Relaxed structures: amorphous SiO2/HfO2 with an oxide layer of 50% Sr and 50% Tc

Each slab has the added oxide between SiO2 below and HfO2 above. Learned potentials melted, quenched and relaxed it. DFT then relaxed only its middle, for up to 12 steps.

A slab (Hf24O114Si24Sr4Tc4), relaxed in r2SCAN:
170
Lattice="10.5 0 0 0 10.5 0 0 0 31" pbc="T T F"
O 2.996 5.014 5.182
O 5.246 6.572 5.522
O 5.366 3.873 5.583
Si 4.455 5.193 5.885
O 0.257 4.085 6.146
O 7.318 8.254 6.117
Si 1.819 4.564 6.249
O 7.016 1.911 6.322
O 10.146 8.079 6.471
Si 5.887 7.631 6.607
O 3.101 0.407 6.703
Si 5.922 2.995 6.843
O 2.465 3.141 6.771
O 1.563 6.036 6.913
O 4.772 8.794 6.86
Si 8.675 8.676 6.955
O 8.685 10.321 7.004
O 2.119 8.527 7.289
Si 8.118 1.306 7.356
Si 0.922 7.451 7.352
Si 3.418 9.474 7.436
Si 3.167 1.871 7.451
O 9.255 2.443 7.466
O 4.248 5.209 7.543
O 4.739 2.2 7.599
Si 10.026 3.853 7.6
O 6.521 4.073 7.934
O 9.201 5.213 8
O 6.17 6.789 7.981
O 8.483 7.932 8.381
Si 5.619 5.339 8.453
O 7.323 1.287 8.77
O 0.644 3.569 8.754
O 0.328 7.123 8.845
O 2.486 1.594 8.906
Si 9.276 6.598 8.899
O 3.622 9.763 9.039
Si 3.024 0.41 9.997
O 5.382 5.448 10.064
O 9.276 2.433 10.23
Si 7.857 1.539 10.276
Si 0.179 3.187 10.302
O 8.694 6.125 10.298
O 6.788 2.682 10.839
O 4.181 0.977 10.926
O 1.744 10.441 10.937
O 7.831 0.221 11.101
Sr 4.081 3.279 11.149
O 4.602 7.977 11.077
O 1.229 2.37 11.212
O 0.237 4.599 11.223
Si 5.341 6.642 11.316
Si 8.139 6.08 11.799
O 6.872 7.073 11.84
Si 1.212 0.963 12.094
Sr 5.817 9.935 12.058
O 7.582 4.676 12.293
O 1.452 7.011 12.307
Si 7.147 3.139 12.361
O 4.786 5.636 12.495
Tc 0.668 5.614 12.725
O 9.438 6.355 12.745
O 10.33 0.605 12.826
O 2.485 4.634 12.797
O 8.387 2.334 12.93
O 5.718 2.932 13.088
O 2.355 1.294 13.2
O 3.159 8.942 13.246
Si 8.982 1.016 13.721
Si 3.708 5.353 13.671
O 7.864 10.418 14.026
O 4.689 0.717 14.399
O 0.67 5.332 14.39
O 3.142 6.625 14.463
Si 3.07 0.991 14.623
Tc 2.673 8.459 14.792
O 4.362 4.47 14.858
Hf 5.257 2.649 15.012
O 1.068 8.031 15.042
O 9.51 1.728 15.115
O 2.278 10.245 15.286
O 3.162 2.299 15.558
O 7.103 2.772 15.584
O 3.956 8.428 16.095
Sr 6.777 9.897 16.132
Si 8.466 2.175 16.317
Sr 2.315 4.362 16.729
O 5.399 1.433 17.039
O 9.068 3.499 17.081
O 8.099 0.932 17.227
O 3.123 10.496 17.712
O 0.115 5.508 18.029
O 2.793 6.414 18.091
Si 10.047 4.001 18.238
O 5.499 6.831 18.243
Hf 3.749 8.185 18.153
Tc 4.243 1.136 18.291
O 0.842 3.012 18.278
O 5.455 9.582 18.302
O 3.591 2.698 18.4
O 7.312 4.99 18.548
O 1.961 8.596 19.076
Hf 1.244 6.544 19.398
Tc 6.265 5.848 19.514
O 9.582 3.927 19.823
O 4.877 4.812 19.871
O 4.906 0.874 19.987
O 2.176 0.984 20.008
O 10.143 8.025 19.953
O 4.404 8.059 20.105
O 10.13 0.928 20.161
O 1.956 4.587 20.246
O 7.089 7.631 20.153
Hf 0.939 2.68 20.334
Hf 5.927 9.393 20.26
Hf 0.863 9.79 20.376
O 7.056 5.434 21.142
O 7.651 9.873 21.163
O 1.796 6.915 21.287
O 7.581 2.548 21.445
Hf 8.84 7.928 21.43
Hf 3.481 1.03 21.639
Hf 8.737 1.014 21.619
Hf 8.617 4.246 21.611
Hf 3.567 4.357 21.576
Hf 3.326 7.934 21.759
O 2.259 9.732 21.806
O 2.276 2.674 21.867
O 9.592 6.146 22.009
O 4.847 9.738 22.044
O 4.71 2.72 22.059
O 10.101 2.729 22.079
O 10.033 9.585 22.06
O 4.41 6.158 22.151
O 3.541 0.94 23.741
O 8.792 0.94 23.73
O 3.542 4.419 23.739
O 8.793 4.417 23.731
O 3.554 7.928 23.736
O 8.805 7.929 23.726
O 0.822 0.931 23.936
O 6.07 0.93 23.935
O 0.822 4.424 23.937
O 6.071 4.424 23.935
O 0.832 7.927 23.927
O 6.081 7.928 23.923
Hf 4.954 2.678 24.226
Hf 10.205 2.676 24.22
Hf 4.966 6.177 24.217
Hf 10.218 6.175 24.213
Hf 4.965 9.678 24.219
Hf 10.218 9.677 24.211
Hf 2.296 0.928 25.327
Hf 7.549 0.929 25.319
Hf 2.297 4.423 25.326
Hf 7.549 4.424 25.319
Hf 2.303 7.926 25.32
Hf 7.555 7.927 25.311
O 1.148 2.676 25.749
O 3.591 2.679 25.708
O 6.4 2.678 25.748
O 8.842 2.678 25.699
O 1.159 6.18 25.744
O 3.6 6.176 25.69
O 6.41 6.181 25.74
O 8.85 6.176 25.682
O 1.158 9.674 25.743
O 3.599 9.679 25.691
O 6.411 9.675 25.741
O 8.85 9.68 25.68

A slab (Hf24O114Si24Sr4Tc4), relaxed in r2SCAN:
170
Lattice="10.5 0 0 0 10.5 0 0 0 31" pbc="T T F"
O 10.183 8.895 5.357
O 0.717 1.18 5.58
O 9.416 6.224 5.628
O 10.373 3.712 5.706
O 7.665 4.291 5.977
O 4.187 0.811 6.075
O 5.076 3.48 6.12
Si 9.2 7.764 6.123
Si 0.645 10.102 6.052
O 7.568 8.087 6.176
O 2.205 9.547 6.208
O 2.51 2.918 6.257
Si 9.216 4.729 6.282
Si 0.905 2.618 6.383
O 4.89 8.663 6.53
Si 3.995 2.358 6.649
Si 6.223 4.49 6.725
O 5.842 6.102 6.687
Si 3.746 9.859 6.748
Si 6.169 7.696 6.985
O 10.27 10.38 7.385
O 9.73 7.758 7.658
O 9.373 4.705 7.912
O 0.59 2.769 8.002
O 4.166 2.169 8.269
O 6.368 3.982 8.253
Si 9.988 9.17 8.399
O 3.679 10.112 8.368
O 8.458 1.679 8.495
O 6.127 0.39 8.55
O 6.428 7.874 8.609
Si 10.389 3.931 8.924
Si 4.596 0.791 9.031
O 0.977 9.071 9.019
Si 7.685 0.459 9.11
O 8.571 9.499 9.076
O 1.089 4.953 9.483
Si 6.366 4.232 9.83
O 5.727 5.709 10.031
Si 6.39 7.183 10.073
O 9.993 3.279 10.362
O 7.801 4.369 10.533
Si 0.716 9.058 10.647
O 7.302 0.734 10.733
O 4.598 0.778 10.652
O 5.77 3 10.673
O 7.894 7.18 10.704
O 3.38 4.04 10.832
Si 2.05 5.012 10.772
O 10.492 7.579 10.775
O 2.576 6.501 11.113
O 5.559 7.971 11.219
Si 5.949 1.523 11.293
O 10.302 10.18 11.313
O 2.148 9.045 11.438
Si 9.01 3.975 11.488
Si 9.223 6.989 11.553
Sr 0.664 1.747 11.981
O 9.498 5.46 11.992
O 1.504 4.292 12.198
Si 2.46 7.657 12.22
Si 3.066 3.643 12.428
O 9.034 2.992 12.743
O 2.938 2.117 12.804
Si 5.412 7.776 12.842
Sr 7.995 10.206 12.84
O 6.01 1.333 12.855
O 9.175 7.829 12.986
O 3.788 7.968 13.078
O 1.289 7.352 13.274
O 5.805 6.285 13.411
O 3.846 4.553 13.497
Sr 4.115 0.124 13.598
O 6.092 8.983 13.595
Si 10.402 7.545 14.059
O 1.295 0.256 14.208
Si 4.896 5.358 14.423
O 10.104 6.228 14.946
O 9.064 0.344 15.024
Sr 8.962 4.11 14.983
O 10.494 8.643 15.233
O 5.775 4.253 15.251
Tc 0.198 0.494 15.512
O 4.143 6.323 15.483
O 0.281 2.192 15.732
O 5.532 0.492 15.974
O 7.115 6.015 16.563
Hf 0.037 7.13 16.813
O 3.315 10.006 16.844
O 1.946 7.512 16.89
O 8.527 8.259 16.877
O 7.901 3.356 17.067
O 0.654 10.354 17.086
Hf 5.954 3.946 17.22
Tc 4.592 0.587 17.387
O 9.923 5.298 17.369
Hf 3.785 6.862 17.352
O 5.579 8.066 17.379
O 4.563 2.38 17.482
Tc 7.199 7.414 17.57
O 4.777 5.314 17.983
Hf 8.945 4.109 18.636
O 5.611 0.074 18.665
O 0.182 7.947 18.74
Hf 1.779 9.491 18.673
O 2.223 5.512 18.762
O 3.017 0.64 18.95
O 7.866 6.556 18.995
O 3.326 8.168 19.061
O 6.879 4.152 19.229
O 7.534 9.132 19.25
O 10.075 2.708 19.334
O 0.112 10.247 19.73
O 10.183 5.463 19.987
Hf 9.227 8.555 20.07
Tc 1.359 5.599 20.231
O 7.932 1.609 20.411
O 5.402 7.139 20.643
Hf 6.759 10.482 20.598
Hf 10.147 1.329 20.773
O 5.258 1.635 20.774
Hf 3.258 0.955 20.926
Hf 6.64 3.103 20.955
Hf 7.011 6.054 20.956
Hf 3.736 8.026 21.029
O 2.325 9.63 21.025
O 1.797 7.058 21.067
O 1.537 1.803 21.165
O 1.865 4.343 21.268
O 8.518 7.285 21.344
O 8.272 4.357 21.362
O 4.985 9.666 21.389
O 8.66 9.992 21.422
O 5.407 4.556 21.466
O 3.398 0.619 23.031
O 6.897 0.616 23.032
O 10.404 0.621 23.033
O 3.397 5.868 23.03
O 6.901 5.865 23.027
O 10.409 5.87 23.03
O 3.395 3.341 23.228
O 6.897 3.338 23.224
O 10.398 3.341 23.224
O 3.399 8.591 23.231
O 6.898 8.588 23.225
O 10.4 8.591 23.23
Hf 1.647 4.458 23.514
Hf 5.146 4.453 23.51
Hf 8.647 4.453 23.512
Hf 1.649 9.706 23.517
Hf 5.148 9.705 23.516
Hf 8.648 9.703 23.517
Hf 3.394 1.868 24.616
Hf 6.895 1.867 24.616
Hf 10.398 1.87 24.617
Hf 3.399 7.117 24.616
Hf 6.898 7.115 24.614
Hf 10.401 7.119 24.618
O 1.648 0.576 24.989
O 5.146 0.571 24.989
O 8.644 0.572 24.988
O 1.644 3.018 25.043
O 5.146 3.013 25.038
O 8.646 3.014 25.039
O 1.648 5.824 24.99
O 5.149 5.82 24.983
O 8.649 5.822 24.983
O 1.65 8.267 25.047
O 5.15 8.261 25.041
O 8.646 8.263 25.042

A slab (Hf24O114Si24Sr4Tc4), relaxed in r2SCAN:
170
Lattice="10.5 0 0 0 10.5 0 0 0 31" pbc="T T F"
O 1.71 0.561 5.329
O 2.025 3.406 5.456
O 2.77 6.049 5.718
O 9.518 6.581 5.708
O 8.828 3.955 5.767
O 4.935 7.755 5.832
O 2.35 8.626 5.836
O 10.242 9.147 5.802
Si 1.447 2 6.05
O 10.325 1.927 6.172
Si 1.227 9.735 6.172
O 7.623 1.511 6.277
Si 3.375 7.465 6.287
Si 2.111 4.739 6.432
O 7.717 8.217 6.383
Si 8.882 2.516 6.544
Si 9.323 7.994 6.491
Si 9.522 5.212 6.551
Si 6.15 8.318 6.803
O 0.576 4.932 6.931
O 5.924 9.937 6.895
Si 6.875 0.625 7.443
O 2.175 1.933 7.507
O 3.033 4.495 7.728
O 1.116 10.161 7.761
O 8.635 5.38 7.919
O 3.365 7.484 7.912
O 9.944 7.774 7.997
O 8.842 2.826 8.142
O 5.944 7.46 8.183
O 8.086 10.448 8.288
O 5.98 1.523 8.435
Si 1.67 0.915 8.659
Si 8.258 4.146 8.894
Si 4.543 7.228 9.002
O 6.67 3.954 9.117
Si 3.398 4.412 9.295
O 2.852 0.312 9.562
Si 5.83 2.65 9.591
O 4.303 3.116 9.627
O 4.251 5.763 9.647
Si 10.204 7.959 9.591
O 0.768 1.824 9.684
Si 8.283 10.253 9.866
O 9.62 9.404 10.049
O 1.24 7.827 10.14
O 2.08 4.126 10.21
O 4.525 8.328 10.164
O 8.923 4.228 10.34
O 6.826 9.674 10.352
O 9.282 6.959 10.506
O 8.571 1.097 10.711
Si 1.376 2.803 10.867
O 6.27 2.129 11.076
Si 5.404 9.324 11.051
Si 2.894 0.354 11.186
O 4.461 0.06 11.506
O 2.428 1.842 11.68
Si 1.688 8.102 11.744
O 1.915 9.743 11.822
Si 7.584 1.587 11.896
O 0.268 3.365 11.911
Si 9.277 4.016 11.888
Si 9.373 7.056 12.137
O 5.837 8.611 12.442
O 2.903 7.412 12.477
O 0.306 7.684 12.524
O 8.265 2.912 12.586
O 9.169 5.481 12.623
O 8.323 8.125 12.777
O 7.377 0.285 12.899
Si 7.163 9.159 13.29
O 5.123 2.231 13.959
O 10.419 0.914 14.245
Sr 4.469 7.487 14.195
O 4.893 4.904 14.464
O 6.702 8.892 14.771
O 10.397 6.819 14.94
Tc 5.216 3.382 15.153
Tc 10.301 0.673 15.882
O 6.792 3.428 15.869
O 1.393 4.768 16.044
O 9.557 9.668 16.192
Tc 0.796 6.365 16.275
O 3.994 3.064 16.425
O 2.133 7.477 16.505
O 1.375 0.72 16.558
O 9.337 1.995 16.614
O 7.431 6.609 16.693
O 6.18 0.98 16.767
Sr 6.982 9.222 17.08
O 4.372 8.885 17.268
O 4.401 5.809 17.357
O 10.195 6.277 17.622
Hf 7.366 2.1 17.702
O 8.384 4.373 17.717
Sr 3.841 0.691 17.795
Sr 0.233 3.68 18.093
Tc 7.887 5.983 18.21
Hf 3.606 7.42 18.205
Hf 3.876 4.124 18.308
O 8.107 0.439 18.599
O 5.672 2.85 18.697
O 2.435 2.741 18.815
O 2.31 5.461 18.775
O 8.265 7.707 18.843
O 6.381 5.638 18.969
O 8.822 2.647 19.551
O 2.066 7.847 19.629
O 5 7.655 19.796
O 1.793 0.395 19.92
O 5.263 0.46 19.95
O 8.899 5.609 20.019
O 4.294 4.226 20.285
Hf 8.723 0.535 20.475
Hf 1.743 5.903 20.639
Hf 1.792 2.227 20.713
Hf 5.45 2.421 20.724
O 0.709 4.119 20.652
O 10.038 9.439 20.685
Hf 8.803 7.778 20.826
Hf 5.441 5.806 20.896
O 7.474 9.436 20.946
Hf 8.78 3.857 21.049
Hf 1.666 9.245 20.969
Hf 5.361 9.281 20.983
O 6.784 4.176 21.134
O 10.402 1.624 21.425
O 0.189 6.962 21.424
O 7.219 1.621 21.451
O 3.605 1.912 21.474
O 3.515 6.344 21.502
O 7.035 6.895 21.5
O 3.519 9.498 21.563
O 8.815 8.196 23.05
O 1.816 2.946 23.059
O 8.81 2.95 23.053
O 5.316 2.953 23.065
O 1.825 8.194 23.055
O 5.331 8.201 23.058
O 1.823 0.419 23.247
O 8.818 0.422 23.244
O 5.321 0.423 23.254
O 1.821 5.667 23.255
O 5.32 5.674 23.262
O 8.82 5.668 23.251
Hf 0.069 1.534 23.532
Hf 3.571 1.538 23.545
Hf 7.069 1.541 23.539
Hf 0.07 6.78 23.537
Hf 3.571 6.785 23.544
Hf 7.073 6.789 23.54
Hf 1.817 4.196 24.647
Hf 8.817 4.197 24.643
Hf 1.823 9.448 24.637
Hf 8.821 9.45 24.633
Hf 5.326 9.451 24.643
Hf 5.318 4.203 24.651
O 0.062 2.9 25.008
O 3.564 2.903 25.021
O 7.069 2.908 25.017
O 0.071 8.153 25.003
O 3.576 8.154 25.014
O 7.081 8.157 25.015
O 0.072 0.094 25.058
O 3.571 0.094 25.067
O 7.074 0.101 25.065
O 0.068 5.344 25.071
O 3.565 5.346 25.075
O 7.07 5.351 25.072

A slab (Hf24O114Si24Sr4Tc4), relaxed in r2SCAN:
170
Lattice="10.5 0 0 0 10.5 0 0 0 31" pbc="T T F"
O 8.546 9.016 5.226
O 9.991 1.163 5.423
O 8.214 6.169 5.455
O 1.482 3.083 5.851
O 9.409 3.753 5.868
Si 7.879 7.685 5.989
Si 9.007 10.452 5.977
O 6.736 4.058 6.051
O 2.165 5.665 6.134
O 6.249 7.796 6.144
O 7.59 0.715 6.194
Si 10.462 2.546 6.212
Si 8.198 4.75 6.298
O 3.49 7.952 6.438
O 4.088 3.887 6.471
Si 2.477 4.132 6.619
O 5.176 10.099 6.66
Si 4.969 8.501 6.882
Si 2.273 7.023 7.032
Si 5.566 3.624 7.1
O 0.841 7.789 7.082
Si 6.334 0.602 7.212
O 9.816 9.944 7.302
O 5.664 2.043 7.412
O 8.616 7.689 7.427
O 10.492 2.224 7.794
Si 10.016 8.405 7.803
O 8.33 4.993 7.915
O 2.924 1.101 8.055
O 2.137 4.033 8.204
O 5.89 4.426 8.499
O 4.992 8.235 8.471
O 6.987 0.029 8.577
O 2.608 6.528 8.557
Si 7.31 4.896 9.179
Si 2.328 5.152 9.341
Si 10.364 1.879 9.367
O 9.98 8.092 9.382
Si 2.519 0.605 9.485
O 0.86 0.614 9.742
O 2.814 9.441 9.699
O 8.804 1.785 9.769
O 7.782 6.238 9.938
Si 4.282 8.715 9.861
Si 6.822 10.001 10.1
O 7.431 8.538 10.191
O 0.47 3.043 10.316
O 1.007 5.523 10.275
Si 8.675 7.548 10.282
O 7.627 3.896 10.444
O 3.468 4.754 10.388
O 5.259 9.842 10.455
O 3.313 1.392 10.676
O 5.97 1.993 10.709
Si 7.615 1.892 10.954
O 4.081 7.555 10.974
Sr 1.155 8.115 11.181
O 7.625 0.265 11.266
Si 0.566 4.289 11.301
Si 4.618 1.741 11.643
O 9.349 7.544 11.716
Si 3.378 4.458 11.998
O 9.706 4.639 12.046
Si 8.132 4.189 12.068
O 4.308 3.217 12.314
O 1.798 4.134 12.336
O 8.107 2.578 12.36
Si 3.916 7.393 12.644
O 3.783 5.778 12.823
O 4.735 0.726 12.85
O 7.261 5.171 12.899
O 2.582 8.208 13.035
Sr 7.366 7.451 13.068
O 5.118 7.994 13.514
Sr 3.765 9.887 14.382
O 2.386 1.493 15.323
O 8.199 2.676 15.56
O 7.861 7.423 15.568
O 1.952 4.183 15.955
O 2.08 8.337 16.175
Tc 1.924 2.614 16.527
O 5.876 5.614 16.508
O 5.758 2.136 16.871
Tc 6.921 6.867 16.868
Tc 7.533 2.219 17.012
O 10.06 8.756 17.038
O 0.358 2.276 17.076
O 4.276 10.047 17.147
O 8.05 0.657 17.452
Tc 1.119 8.44 17.555
O 6.108 8.318 17.669
O 3.075 2.472 17.94
O 7.924 3.379 18.231
O 7.982 6.376 18.182
Si 4.58 8.778 18.159
Hf 4.683 1.192 18.386
O 3.697 7.481 18.428
O 1.103 6.991 18.536
O 1.689 9.788 18.549
O 4.777 9.75 19.495
O 6.176 1.706 19.658
Sr 7.629 10.038 19.907
O 1.289 4.788 20.068
O 3.769 4.781 20.113
Hf 2.575 6.485 20.069
O 9.201 8.189 20.052
O 1.196 1.496 20.202
O 3.698 1.491 20.172
O 8.895 1.579 20.224
O 9.087 4.817 20.221
Hf 7.955 6.571 20.288
Hf 7.752 3.218 20.491
O 6.566 5.048 20.48
Hf 2.422 10.318 20.479
Hf 2.332 3.158 20.558
O 6.384 7.745 20.695
O 2.969 8.378 20.723
O 1.003 6.781 21.527
Hf 5.166 1.374 21.717
Hf 10.213 1.382 21.673
Hf 5.016 4.765 21.69
Hf 10.438 4.931 21.679
Hf 4.863 8.575 21.651
O 0.913 10.003 21.672
Hf 10.187 8.398 21.758
O 6.142 10.204 21.838
O 6.282 3.036 21.937
O 0.981 3.186 22.034
O 3.698 3.159 22.15
O 4.054 6.577 22.062
O 8.964 3.191 22.191
O 8.916 6.63 22.166
O 9.005 10.138 22.188
O 3.636 10.347 22.166
O 4.879 1.41 23.823
O 10.131 1.412 23.831
O 4.878 4.914 23.824
O 10.128 4.915 23.831
O 4.88 8.412 23.823
O 10.131 8.411 23.83
O 2.352 1.417 24.022
O 7.604 1.419 24.022
O 2.35 4.917 24.02
O 7.603 4.918 24.023
O 2.353 8.416 24.021
O 7.604 8.418 24.024
Hf 3.466 3.168 24.307
Hf 8.718 3.168 24.314
Hf 3.467 6.667 24.308
Hf 8.718 6.668 24.316
Hf 3.468 10.167 24.308
Hf 8.719 10.168 24.315
Hf 0.883 1.416 25.414
Hf 6.131 1.416 25.408
Hf 0.883 4.916 25.413
Hf 6.131 4.917 25.408
Hf 0.883 8.416 25.413
Hf 6.131 8.417 25.409
O 2.029 3.168 25.835
O 4.836 3.165 25.778
O 7.277 3.167 25.836
O 10.088 3.168 25.787
O 2.031 6.666 25.834
O 4.838 6.668 25.779
O 7.278 6.666 25.836
O 10.088 6.668 25.79
O 2.03 10.168 25.834
O 4.838 10.165 25.781
O 7.278 10.169 25.835
O 10.089 10.164 25.788

A slab (Hf24O114Si24Sr4Tc4), relaxed in r2SCAN:
170
Lattice="10.5 0 0 0 10.5 0 0 0 31" pbc="T T F"
O 1.194 2.421 5.258
O 9.444 0.815 5.617
O 1.853 4.984 5.64
O 3.773 2.955 5.683
O 1.628 7.661 5.736
O 5.391 8.342 5.892
O 7.312 9.922 5.916
O 5.031 0.62 6.032
Si 2.246 3.444 5.976
O 3.962 6.274 5.962
O 1.341 10.381 6.037
Si 0.433 1.247 6.08
O 9.752 8.802 6.206
Si 2.404 6.354 6.331
O 6.418 5.698 6.463
Si 0.856 8.887 6.474
Si 5.823 9.786 6.505
Si 8.786 10.09 6.469
Si 4.861 2.137 6.59
O 6.269 3.005 6.602
Si 5.295 6.881 6.605
Si 6.443 4.4 7.455
O 0.125 1.775 7.583
O 2.088 3.343 7.574
O 2.34 6.485 7.96
O 4.353 1.982 8.141
O 1.108 8.76 8.072
O 5.719 9.681 8.134
O 8.699 10.322 8.085
O 5.27 7.155 8.207
O 5.158 4.375 8.45
O 7.704 4.504 8.486
Si 0.986 2.712 8.563
Si 1.553 7.498 8.973
Si 5.941 8.342 9.063
O 0.121 3.906 9.21
O 7.571 8.206 9.218
Si 4.448 3.159 9.253
O 0.303 6.624 9.481
Si 8.402 9.593 9.488
O 1.558 1.723 9.691
O 3.098 3.847 9.819
Si 7.708 4.614 10.119
Si 0.071 5.198 10.188
O 2.365 8.08 10.246
O 9.774 9.424 10.335
O 5.24 8.338 10.501
O 7.408 10.43 10.486
O 5.187 2.55 10.578
O 9.044 5.31 10.699
O 6.365 5.397 10.655
O 7.682 3.128 10.782
O 2.701 0.07 11.306
Si 1.746 1.381 11.251
Si 2.63 4.154 11.337
O 1.234 4.987 11.314
Si 2.385 8.996 11.594
Si 6.398 2.696 11.672
O 0.296 0.947 11.847
Si 10.173 9.943 11.835
O 2.348 2.691 12.017
O 3.83 5.048 11.952
Si 5.446 5.285 12.017
Si 5.174 8.216 12.115
Si 7.287 10.395 12.113
O 0.897 8.956 12.303
O 6.735 1.365 12.514
O 3.617 8.474 12.519
O 6.015 3.916 12.706
O 5.601 6.753 12.692
O 6.225 9.31 12.685
O 8.78 10.02 12.685
O 2.614 0.936 14.638
O 8.399 4.351 14.79
O 6.145 0.772 15.402
O 1.563 5.7 15.478
O 8.347 9.734 15.912
Tc 2.853 1.438 16.221
O 3.988 2.724 16.271
O 8.901 6.545 16.315
Tc 7.447 0.573 16.446
Tc 8.53 4.887 16.373
O 8.406 2.022 16.547
O 1.36 1.994 16.9
O 3.896 6.311 16.912
Tc 2.208 5.903 17.012
O 3.417 0.112 17.194
O 9.869 4.11 17.217
O 7.057 4.576 17.222
O 1.388 7.178 17.84
O 2.12 4.417 17.887
Sr 9.501 8.476 17.95
Sr 5.033 8.579 17.948
O 6.799 0.223 18.026
O 10.12 0.326 18.083
Hf 9.964 2.175 18.207
Sr 4.765 4.114 18.266
O 7.141 7.594 18.322
Sr 2.037 0.329 19.621
O 8.549 2.264 19.662
O 3.4 2.588 19.749
O 3.371 8.736 19.75
O 0.654 2.499 19.811
O 3.297 5.663 19.938
O 6.057 2.258 20.03
O 5.948 5.454 20.02
O 8.473 5.589 20.038
O 0.605 8.803 19.961
O 8.437 9.213 20.046
O 0.758 5.653 20.127
O 5.927 9.258 20.11
Hf 7.284 7.361 20.254
Hf 7.208 0.402 20.356
Hf 2.076 4.005 20.408
Hf 2.005 7.349 20.418
Hf 7.34 3.922 20.504
O 3.564 0.425 21.495
Hf 4.576 2.165 21.502
Hf 4.52 9.154 21.543
Hf 9.897 9.191 21.537
Hf 10.003 2.119 21.592
Hf 4.63 5.686 21.599
Hf 9.864 5.681 21.583
O 8.7 0.55 21.687
O 8.785 7.419 21.738
O 0.701 0.442 21.938
O 8.786 3.824 21.855
O 3.486 3.943 21.886
O 3.426 7.383 21.899
O 5.98 7.358 21.938
O 6.041 0.474 22.007
O 0.812 3.847 22.032
O 6.043 3.921 22.059
O 0.77 7.4 22.071
O 4.868 2.162 23.687
O 10.118 2.163 23.686
O 4.866 5.664 23.686
O 10.116 5.665 23.685
O 4.866 9.162 23.685
O 10.117 9.165 23.684
O 2.146 2.156 23.882
O 7.395 2.157 23.883
O 2.145 5.654 23.881
O 7.396 5.655 23.884
O 2.145 9.156 23.881
O 7.395 9.156 23.881
Hf 1.032 0.406 24.171
Hf 6.282 0.405 24.169
Hf 1.032 3.906 24.17
Hf 6.282 3.907 24.171
Hf 1.033 7.406 24.168
Hf 6.282 7.406 24.17
Hf 3.618 2.155 25.272
Hf 8.869 2.156 25.271
Hf 3.617 5.655 25.271
Hf 8.869 5.656 25.27
Hf 3.618 9.154 25.27
Hf 8.868 9.156 25.27
O 4.914 0.407 25.642
O 10.164 0.411 25.643
O 4.913 3.91 25.643
O 10.164 3.911 25.64
O 4.913 7.41 25.643
O 10.164 7.411 25.641
O 2.473 0.405 25.696
O 7.723 0.406 25.694
O 2.472 3.904 25.696
O 7.723 3.906 25.698
O 2.473 7.404 25.694
O 7.724 7.406 25.695
